Relaxed structures: amorphous Al59Sc34Hf7 oxide

A learned potential made each cell by melting and quenching, and DFT then relaxed it at 0 K.

A cell of the glass, with its volume free (Al23Hf3O60Sc13), relaxed in r2SCAN+rVV10:
99
Lattice="10.4805 0 0 0 10.4805 0 0 0 10.4805" pbc="T T T"
O 4.432 2.345 0.012
Al 1.01 4.004 0.032
O 9.969 9.806 0.184
O 4.479 10.098 0.238
Sc 6.486 6.912 0.632
O 2.276 8.679 0.731
Sc 0.131 1.094 0.887
Al 9.437 8.156 0.876
O 1.527 2.609 0.957
Al 4.93 1.098 1.146
O 7.659 8.557 1.122
O 1.384 5.201 1.212
Sc 3.292 5.943 1.215
O 6.663 0.849 1.343
Sc 8.494 4.621 1.256
O 4.698 7.383 1.423
O 9.097 6.457 1.606
Al 3.991 8.946 1.565
O 9.205 2.396 2.034
O 6.854 5.46 2.175
Al 1.401 9.236 2.228
Al 6.941 9.667 2.233
O 3.971 4.382 2.315
O 0.043 8.217 2.33
Al 7.663 1.689 2.503
O 3.923 1.28 2.636
Sc 2.69 2.869 2.57
O 0.783 0.328 2.725
Sc 0.483 6.272 2.759
O 5.288 9.613 2.817
O 9.54 4.647 3.102
O 2.393 6.629 3.083
O 2.956 9.103 3.095
O 8.054 0.147 3.291
O 6.671 2.808 3.382
Al 9.99 3.075 3.547
Sc 5.428 4.999 3.575
Sc 8.283 6.267 3.692
O 7.496 8.135 3.844
O 1.176 2.697 3.916
Al 4.016 10.396 4.049
Al 3.175 7.621 4.347
O 4.715 6.664 4.401
O 10.017 6.644 4.627
Al 8.398 9.479 4.574
Al 5.798 2.378 4.794
Hf 0.622 0.763 4.877
O 2.479 0.239 5.005
O 9.366 2.217 4.961
O 4.74 3.76 5.086
O 7.179 5.402 5.113
O 10.013 9.522 5.19
O 4.878 0.986 5.259
Sc 5.955 8.002 5.298
O 4.199 8.978 5.332
O 1.968 7.851 5.689
O 7.223 9.66 5.859
O 6.684 2.213 6.312
Sc 0.092 7.423 6.286
Al 8.412 2.46 6.414
Al 4.623 4.219 6.757
Hf 2.57 9.54 6.801
O 0.965 0.568 6.926
Al 7.451 5.475 6.862
Al 5.09 1.268 7.062
O 6.351 7.188 7.102
O 3.493 5.456 7.207
O 8.824 1.082 7.406
O 8.748 6.66 7.388
Al 7.602 10.325 7.404
O 8.551 3.882 7.47
O 6.013 4.798 7.705
O 4.432 2.798 7.795
O 0.581 5.957 7.758
O 3.691 0.436 7.922
O 3.803 8.486 8.145
O 6.085 0.229 8.169
O 1.091 8.816 8.157
Al 2.119 5.387 8.261
O 8.533 9.172 8.33
Al 7.518 7.704 8.435
Sc 4.701 6.701 8.466
Hf 10.302 0.06 8.626
Al 9.67 6.139 8.955
Al 4.89 9.618 9.018
Al 8.821 3.245 9.141
O 1.994 3.818 9.062
Sc 2.877 1.91 9.196
O 6.001 8.173 9.4
Sc 5.604 3.739 9.528
O 2.645 6.538 9.533
O 9.739 1.867 9.63
O 1.478 0.65 9.692
O 7.932 6.415 9.653
Al 1.578 7.981 9.696
O 9.864 4.524 9.916
O 10.428 7.339 10.031
O 7.441 3.496 10.208
O 5.034 5.504 10.156

A cell of the glass, with its volume free (Al23Hf3O60Sc13), relaxed in r2SCAN+rVV10:
99
Lattice="10.2314 0 0 0 10.2314 0 0 0 10.2314" pbc="T T T"
O 0.146 2.797 0.027
Al 1.949 3.036 0.232
Sc 10.127 9.124 0.153
O 6.726 5.127 0.37
O 6.019 7.796 0.391
O 2.754 1.484 0.503
O 7.694 0.931 0.563
Al 7.069 9.329 0.626
O 9.33 5.373 0.86
O 3.535 6.674 1.094
O 5.473 10.142 1.186
Al 4.465 8.639 1.386
O 0.368 0.237 1.629
Al 7.926 4.664 1.564
O 1.744 3.9 1.737
Al 2.061 0.584 1.795
Sc 6.039 1.871 1.791
Sc 5.616 6.18 1.817
O 4.949 3.956 1.869
O 8.151 8.695 1.911
O 7.727 3.054 2.129
O 0.958 7.638 2.129
Sc 9.016 1.452 2.192
O 3.089 9.505 2.456
Sc 2.21 5.736 2.562
O 7.538 5.85 2.796
O 5.393 7.999 2.792
Sc 9.409 6.983 2.857
O 2.335 1.512 3.23
Al 1.573 3.095 3.32
Al 1.935 8.456 3.321
O 4.974 1.733 3.54
O 0.467 5.514 3.546
O 7.536 0.853 3.594
O 10.136 2.485 3.598
Al 4.542 3.871 3.622
Sc 7.368 9.01 3.722
O 5.061 5.668 3.805
O 2.847 4.13 3.977
O 2.914 7.158 4.015
Al 3.637 0.636 4.147
O 9.312 8.586 4.116
Al 4.738 7.43 4.372
Sc 6.895 5.369 4.71
Al 6.65 1.892 4.77
O 1.525 9.214 4.824
O 4.433 9.326 4.785
O 5.751 3.497 4.961
O 6.611 7.541 5.009
Al 0.114 5.425 5.24
O 8.797 6.211 5.168
Al 9.782 2.382 5.341
Al 10.034 9.299 5.604
O 3.091 1.412 5.687
O 8.066 2.785 5.689
O 0.401 3.825 5.85
O 0.095 0.826 5.96
O 5.852 0.923 6.029
O 4.418 7.193 6.177
Sc 2.401 7.82 6.151
O 1.127 6.231 6.41
O 8.396 9.063 6.397
Al 7.849 7.202 6.463
Hf 4.512 2.503 6.676
O 7.017 5.367 6.727
Hf 5.179 9.27 6.696
O 3.748 4.374 6.8
O 0.731 8.646 7.082
Al 7.582 3.757 7.196
Hf 1.768 0.553 7.27
Al 4.284 5.95 7.42
O 3.332 9.371 7.365
Sc 1.779 4.289 7.494
O 6.564 8.04 7.617
O 1.063 2.412 7.837
O 6.189 2.904 7.89
O 8.838 6.811 7.953
Al 0.385 6.963 8.038
Al 7.794 9.554 8.003
O 3.551 1.58 8.126
O 8.361 1.045 8.224
O 2.879 6.713 8.176
O 6.058 0.055 8.544
O 8.665 3.546 8.586
O 0.62 5.264 8.725
Al 9.875 1.833 8.785
O 5.304 5.723 8.765
O 0.563 0.264 9.012
Al 6.891 1.624 9.084
Sc 7.018 6.721 9.187
O 2.967 3.991 9.431
Sc 4.23 0.515 9.647
O 0.97 7.677 9.624
O 8.25 8.828 9.559
Al 9.742 4.422 9.707
Al 2.721 7.378 9.801
Sc 4.899 4.117 9.932
O 5.513 2.189 10.121
O 3.466 8.949 10.137

A cell of the glass, with its volume free (Al24Hf2O61Sc14), relaxed in r2SCAN+rVV10:
101
Lattice="10.333 0 0 0 10.333 0 0 0 10.333" pbc="T T T"
O 2.405 0.562 0.019
O 5.841 5.786 0.124
Sc 5.605 9.047 0.099
O 5.754 2.965 0.292
O 3.255 3.164 0.323
O 9.639 0.812 0.469
Sc 7.263 1.574 0.663
Al 7.327 6.786 0.777
Al 9.935 4.704 0.89
O 8.207 5.237 0.975
O 4.042 8.038 0.955
O 0.561 6.28 1.077
O 7.237 9.95 1.062
O 4.69 0.369 1.198
Al 4.553 3.732 1.354
O 8.715 7.898 1.411
Sc 2.715 9.416 1.501
O 6.279 7.799 1.865
O 0.697 9.217 1.875
Al 10.065 0.341 2.085
Al 10.314 7.618 2.056
O 3.777 4.924 2.436
O 7.716 2.136 2.47
O 9.896 3.953 2.455
Hf 4.543 6.836 2.599
Al 7.314 9.073 2.671
Al 4.718 0.847 2.907
O 4.793 2.637 2.858
Sc 7.723 4.143 2.932
O 6.238 5.466 3.124
O 2.881 7.831 3.236
O 8.834 9.993 3.245
O 3.106 0.244 3.306
O 0.278 1.47 3.274
O 5.934 10.084 3.633
O 2.265 2.709 3.737
Al 0.621 3.323 3.693
Al 3.665 3.707 3.746
O 10.213 7.369 3.773
Al 1.746 0.913 4.227
Sc 8.518 1.628 4.319
O 7.597 8.138 4.254
O 1.143 4.938 4.405
O 8.463 5.423 4.366
Al 6.885 6.449 4.541
O 5.255 7.338 4.459
Al 9.419 8.806 4.524
O 0.961 9.58 4.695
Al 10.072 5.929 4.752
Al 2.398 8.419 4.838
O 7.325 3.15 4.863
Al 5.622 8.98 5.01
O 10.024 2.887 5.222
O 3.793 4.457 5.323
O 3.834 9.156 5.71
Al 2.229 5.171 5.792
O 2.062 6.947 5.889
O 8.356 0.573 5.98
O 1.958 1.486 5.956
O 5.041 1.641 6.215
O 9.313 8.285 6.196
Sc 8.188 4.221 6.276
O 6.909 5.978 6.31
O 9.888 5.718 6.527
Al 0.674 2.551 6.743
O 6.15 9.274 6.723
Al 3.45 1.301 6.838
Sc 5.031 3.713 6.838
O 1.589 4.094 7.119
Sc 9.694 10.056 7.248
Sc 6.797 1.007 7.326
Sc 0.627 7.499 7.293
Al 4.487 9.035 7.384
O 1.281 9.312 7.365
O 6.786 3.236 7.662
O 9.549 3.172 7.674
Sc 7.882 7.233 7.666
O 3.502 0.037 8.103
O 3.593 2.591 8.092
Al 10.153 4.819 8.206
O 4.39 5.043 8.175
O 0.68 1.26 8.272
O 8.452 0.587 8.639
O 8.45 5.479 8.561
O 9.473 8.34 8.561
O 1.022 6.089 8.662
O 4.642 7.919 8.677
Al 1.826 10.039 8.887
Sc 2.561 4.203 9.064
O 5.836 0.537 9.17
Al 9.653 2.021 9.269
Al 4.537 6.328 9.377
Sc 7.061 4.273 9.498
O 7.189 7.893 9.604
Hf 4.107 1.489 9.831
O 0.399 3.916 9.805
O 1.729 8.53 9.882
O 8.357 2.932 10.067
Al 1.647 6.835 10.119
Sc 8.734 9.291 10.096
O 3.065 5.853 10.195

A cell of the glass, with its volume free (Al23Hf3O60Sc13), relaxed in r2SCAN+rVV10:
99
Lattice="10.5478 0 0 0 10.5478 0 0 0 10.5478" pbc="T T T"
O 0.671 0.437 0.093
Al 4.338 8.958 0.183
Sc 7.945 8.745 0.259
Al 2.287 1.263 0.379
O 3.27 10.323 0.358
Al 9.695 1.262 0.542
O 1.019 6.726 0.627
O 8.288 0.329 0.765
O 7.976 6.621 0.778
O 9.897 8.701 0.769
Al 3.518 4.367 0.885
O 2.519 2.963 1.014
O 5.195 3.75 1.008
Al 6.682 0.541 1.511
Sc 6.885 5.21 1.519
Sc 9.815 5.887 1.495
Sc 2.508 7.09 1.899
O 4.212 8.492 1.936
O 1.626 8.966 1.858
O 6.873 9.318 1.92
O 9.929 2.25 2.044
O 2.051 0.984 2.224
O 3.693 5.503 2.195
Al 3.05 10.092 2.333
O 4.928 0.51 2.522
O 7.037 2.013 2.485
Al 10.445 8.87 2.512
Hf 1.309 2.803 2.69
O 8.341 4.507 2.732
O 0.65 4.748 2.743
O 6.072 6.629 2.767
Al 5.806 8.337 2.83
Al 8.533 2.722 3.025
Sc 5.082 2.577 3.059
O 9.998 7.242 3.064
Al 4.762 5.72 3.595
O 10.15 10.156 3.594
O 3.219 3.171 3.666
O 5.819 4.32 3.734
O 2.085 7.151 3.766
O 3.249 9.932 4.147
Al 4.897 0 4.272
Sc 0.506 6.058 4.295
O 5.743 9.013 4.478
O 0.99 2.243 4.65
O 5.269 1.568 4.937
O 8.514 2.713 4.859
Sc 7.515 4.685 4.862
O 4.405 6.699 4.969
Al 2.517 3.032 5.244
Sc 0.163 0.376 5.28
Sc 2.689 8.294 5.275
O 1.615 4.519 5.549
O 9.515 5.306 5.584
O 7.224 6.429 5.975
O 1.222 9.471 6.027
O 1.155 7.032 6.186
O 8.85 0.34 6.309
O 6.346 3.888 6.333
Hf 5.655 7.708 6.265
Sc 10.428 3.427 6.357
Al 8.005 1.895 6.494
Al 5.283 2.479 6.494
O 3.544 2.768 6.616
Al 8.816 6.401 6.801
Al 1.741 5.602 6.919
O 9.375 8.069 6.946
O 6.638 9.258 7.035
O 0.553 1.717 7.061
O 3.819 8.267 7.067
Al 8.37 9.477 7.224
Al 0.588 8.392 7.316
O 6.475 1.472 7.352
O 8.773 3.138 7.478
O 3.27 5.592 7.647
O 0.875 4.552 8.055
Sc 6.545 4.925 8.101
O 5.58 6.665 8.162
O 8.484 5.517 8.256
Al 3.854 7.062 8.411
Sc 2.998 3.571 8.495
O 0.618 9.78 8.526
Al 0.61 1.122 8.736
O 5.018 3.49 8.782
O 0.901 7.265 8.752
Sc 6.406 10.49 8.798
O 8.232 9.762 8.952
O 2.239 1.832 9.209
Al 9.076 3.862 9.179
O 9.828 2.191 9.589
Al 0.998 5.636 9.675
O 3.263 7.83 9.928
O 7.387 3.895 9.976
O 2.7 5.01 10.041
O 5.88 9.004 10.007
Al 5.94 2.902 10.164
O 10.114 4.796 10.327
Hf 1.076 8.793 10.28
O 5.963 1.199 10.461

A cell of the glass, with its volume free (Al23Hf3O60Sc13), relaxed in r2SCAN+rVV10:
99
Lattice="10.3878 0 0 0 10.3878 0 0 0 10.3878" pbc="T T T"
O 7.473 2.149 0.138
Al 8.886 3.582 0.19
O 2.571 5.525 0.276
O 2.568 1.182 0.531
O 4.414 3.32 0.679
O 5.386 5.768 0.653
Al 8.523 8.55 0.705
O 8.011 10.19 0.812
Sc 0.772 6.4 0.933
O 4.688 8.51 0.937
Al 0.868 1.118 1.012
O 7.181 7.476 0.961
Al 3.933 4.931 1.151
O 5.195 0.807 1.251
O 10.191 2.573 1.303
Al 6.911 1.019 1.388
Al 3.832 1.896 1.502
O 9.754 7.834 1.719
O 8.28 4.257 1.782
Sc 6.983 5.794 2.098
O 1.073 0.288 2.6
O 0.448 5.204 2.639
O 1.856 7.322 2.597
Al 9.86 3.735 2.695
Al 4.712 8.692 2.697
O 7.481 1.597 2.883
O 3.389 5.048 2.855
O 5.938 4.369 3.128
Al 1.712 9.015 3.104
O 3.383 1.947 3.196
O 5.176 7.093 3.434
O 3.336 9.495 3.421
Al 1.88 5.756 3.504
Al 7.078 3.138 3.616
Al 1.765 1.519 3.742
Hf 9.401 7.575 3.679
O 5.741 9.772 3.791
O 0.651 2.841 3.92
Al 4.75 5.402 3.926
O 7.699 6.38 3.974
O 8.697 3.623 4.176
O 8.153 8.964 4.17
O 0.564 8.699 4.387
Sc 7.521 0.409 4.619
Sc 4.295 0.692 4.687
Sc 6.35 8.073 4.919
O 6.282 2.24 4.96
Al 9.753 2.583 5.095
O 9.941 6.255 5.07
O 9.416 0.888 5.179
O 2.107 5.541 5.219
O 2.092 0.815 5.315
O 4.861 4.905 5.584
Al 8.396 5.791 5.828
Sc 0.426 9.967 5.919
O 4.077 2.454 6.22
Al 5.715 3.346 6.32
O 4.795 7.64 6.287
O 7.396 7.19 6.401
O 6.834 9.943 6.388
O 7.284 4.511 6.464
O 4.197 10.186 6.491
Sc 0.873 6.663 6.56
O 9.7 3.094 6.746
Sc 3.055 4.347 6.656
O 1.915 8.394 6.91
O 9.757 8.724 7.111
Sc 5.637 6.185 7.334
Al 3.684 8.619 7.316
O 9.431 5.748 7.424
Hf 3.019 1.167 7.47
O 6.751 2.366 7.595
O 0.877 0.685 7.663
Al 8.196 3.485 7.703
O 1.998 2.962 7.783
O 2.169 5.71 7.791
Hf 7.803 8.692 7.834
Al 6.303 0.594 7.877
Al 0.382 2.36 7.952
O 4.909 4.33 7.979
O 8.068 0.274 8.426
O 2.941 9.787 8.679
O 4.77 1.41 8.752
O 6.799 7.003 8.823
O 4.215 7.289 8.833
Sc 0.709 9.193 8.762
O 5.905 9.458 8.882
O 9.48 2.532 9.132
O 7.656 4.307 9.241
Sc 8.693 6.107 9.165
Al 2.672 6.516 9.231
Sc 5.726 3.219 9.436
O 9.065 8.193 9.46
O 1.364 7.591 9.731
Al 8.76 0.922 9.87
Sc 4.353 10.104 10.045
O 10.386 0.187 10.201
Al 5.645 7.375 10.225
O 9.905 5.14 10.366

A cell of the glass, with its volume free (Al24Hf3O63Sc14), relaxed in r2SCAN+rVV10:
104
Lattice="10.4746 0 0 0 10.4746 0 0 0 10.4746" pbc="T T T"
O 9.409 4.512 0.176
O 5.072 4.748 0.275
Sc 8.113 8.707 0.543
O 5.504 0.571 0.621
Al 0.101 2.18 0.699
O 3.566 9.356 0.737
Al 0.313 9.836 0.819
Sc 3.467 0.878 0.92
O 1.017 3.769 1.018
O 7.869 6.663 1.022
Sc 5.681 6.49 1.147
O 3.563 6.54 1.192
Sc 3.026 4.422 1.336
O 1.198 0.957 1.408
Sc 7.576 1.669 1.442
Al 2.611 8.053 1.393
O 6.083 8.623 1.442
O 9.194 10.104 1.618
O 3.574 2.643 1.906
Al 9.795 4.262 1.985
O 1.118 8.746 2.021
O 9.552 2.414 2.181
O 10.22 6.035 2.425
O 8.12 4.631 2.48
O 6.29 2.741 2.707
Al 8.519 6.474 2.728
Al 5.847 9.751 2.791
O 7.257 0.31 3.027
O 4.299 0.119 3.122
O 2.457 5.281 3.122
O 5.301 5.804 3.074
O 8.411 8.216 3.276
O 3.132 8.052 3.354
Al 8.822 9.931 3.386
Sc 0.75 1.678 3.458
Sc 4.49 2.101 3.578
Al 3.728 6.396 3.628
O 0.243 3.953 3.716
Al 0.856 5.662 3.735
Hf 6.697 4.381 3.846
Al 1.323 8.708 3.799
O 0.054 10.161 3.907
O 7.699 6.181 4.317
O 5.689 8.819 4.326
O 2.465 2.033 4.393
O 0.793 7.17 4.714
Al 3.896 9.576 4.708
O 5.045 3.566 4.884
O 2.105 9.692 5.044
Al 9.781 3.525 5.122
O 7.991 3.454 5.206
Hf 7.423 8.024 5.169
O 10.093 1.814 5.276
O 3.544 6.146 5.392
O 8.441 9.874 5.351
O 4.374 0.684 5.779
Sc 0.247 10.361 6.05
Al 2.891 1.673 6.051
O 10.131 4.907 6.101
Sc 8.017 1.487 6.253
O 6.353 5.514 6.442
O 4.121 8.79 6.379
Hf 4.554 4.644 6.45
O 8.561 7.112 6.684
Al 3.309 7.338 6.69
Sc 0.105 6.77 6.764
O 2.988 3.247 6.944
Sc 8.218 4.898 6.956
O 1.721 0.895 7.108
O 6.581 8.702 7.05
Al 5.246 10.056 7.082
O 6.521 0.915 7.431
O 10.466 8.785 7.427
O 9.322 0.603 7.637
O 8.494 3.031 7.636
O 4.287 6.295 7.765
O 1.939 7.33 7.772
Sc 6.292 6.957 8.135
Sc 8.475 9.124 8.052
O 4.995 3.719 8.292
Al 9.284 1.982 8.744
Al 3.323 3.368 8.691
O 10.15 5.772 8.71
Al 1.653 1.159 8.808
O 4.824 10.177 8.818
O 7.27 5.172 8.961
Al 0.922 8.491 9.006
O 0.517 2.603 9.158
O 7.951 7.527 9.196
Al 6.212 0.851 9.287
O 2.392 4.663 9.518
Sc 3.309 6.564 9.529
O 3.068 1.893 9.566
Al 6.145 3.955 9.6
O 1.304 10.175 9.643
Al 0.525 4.474 9.727
O 7.319 9.956 9.655
O 5.192 7.553 9.785
Al 8.644 5.967 9.879
O 6.799 2.403 9.967
O 9.938 8.692 10.096
O 1.831 7.594 10.255
O 9.163 1.495 10.381
Al 5.16 9.285 10.407
